Relaxed point defects in Y6Ni23 (R3m)

Each is one defect in a periodic cell, named by the atoms that it adds and removes. Nearby atoms may have rearranged, and its site needn't be the most stable one. Unless it was free, the lattice is the bulk crystal's, which may come from another functional.

One interstitial H atom (HNi69Y18, net moment 19.5 μB), relaxed in r2SCAN with the lattice free:
88
Lattice="-7.3043 -4.215 -0.0001 0 -8.43 -0.0003 -14.6085 -19.6693 19.6852" pbc="T T T"
Ni -4.868 -11.243 1.926
Ni -7.303 -9.84 1.915
Ni -2.429 -9.834 1.915
Ni -7.303 -7.028 1.927
Ni -2.434 -7.028 1.927
Ni -4.873 -5.619 1.915
Y -7.303 -12.647 2.127
Y -4.868 -8.432 2.13
Y -2.434 -4.217 2.13
Ni -8.52 -14.754 3.902
Ni -9.738 -12.647 3.902
Ni -4.868 -12.647 3.902
Ni -8.52 -10.539 3.902
Ni -6.086 -10.539 3.902
Ni -3.65 -10.539 3.9
Ni -7.303 -8.433 3.901
Ni -6.086 -6.324 3.903
Ni -3.652 -6.324 3.9
Y -9.738 -16.863 5.888
Ni -7.303 -15.458 5.855
Ni -9.737 -14.053 5.85
Ni -4.869 -14.053 5.85
Y -7.303 -12.647 5.888
Ni -9.738 -11.242 5.852
Ni -4.868 -11.242 5.852
Ni -7.303 -9.836 5.85
Y -4.868 -8.433 5.889
Ni -10.954 -18.97 7.81
Ni -12.172 -16.861 7.81
Ni -7.303 -16.861 7.814
Ni -10.956 -14.755 7.81
Ni -8.519 -14.755 7.814
Ni -6.087 -14.755 7.814
Ni -9.738 -12.646 7.81
Ni -8.521 -10.54 7.81
Ni -6.085 -10.54 7.81
Y -9.736 -16.861 9.711
Y -12.174 -12.646 9.711
Y -7.303 -12.649 9.711
Ni -12.167 -18.265 9.766
Ni -12.173 -15.456 9.768
Ni -7.303 -15.456 9.777
Ni -9.743 -14.05 9.766
Ni -9.738 -11.241 9.768
Ni -7.303 -9.844 9.766
Ni -15.833 -23.194 11.704
Ni -14.607 -21.074 11.707
Ni -15.822 -18.972 11.708
Ni -13.393 -18.972 11.708
Ni -10.944 -18.973 11.704
Ni -12.169 -16.852 11.704
Ni -13.382 -14.764 11.705
Ni -10.966 -14.758 11.705
Ni -9.741 -12.637 11.704
Y -17.032 -21.07 13.44
Y -12.182 -21.07 13.44
Y -14.607 -16.872 13.44
Ni -14.607 -22.514 13.621
Ni -17.072 -18.247 13.621
Ni -12.142 -18.247 13.621
H -14.607 -19.666 14.645
Ni -18.284 -27.406 15.521
Ni -17.046 -25.264 15.52
Ni -18.235 -23.191 15.521
Ni -15.845 -23.199 15.52
Ni -13.369 -23.199 15.52
Ni -14.607 -21.086 15.509
Ni -15.835 -18.962 15.509
Ni -13.38 -18.962 15.509
Ni -12.168 -16.834 15.521
Y -19.475 -25.291 16.889
Y -14.607 -25.288 16.888
Y -17.044 -21.076 16.889
Ni -17.049 -26.691 17.567
Ni -19.47 -22.476 17.567
Ni -14.607 -22.488 17.566
Y -19.477 -28.1 18.326
Y -17.042 -23.885 18.326
Y -14.607 -19.67 18.32
Ni -20.695 -30.208 19.655
Ni -17.041 -28.101 19.654
Ni -20.694 -25.992 19.655
Ni -18.262 -25.992 19.66
Ni -15.824 -25.993 19.655
Ni -19.478 -23.886 19.654
Ni -14.607 -23.888 19.659
Ni -18.257 -21.777 19.661
Ni -15.824 -21.777 19.655
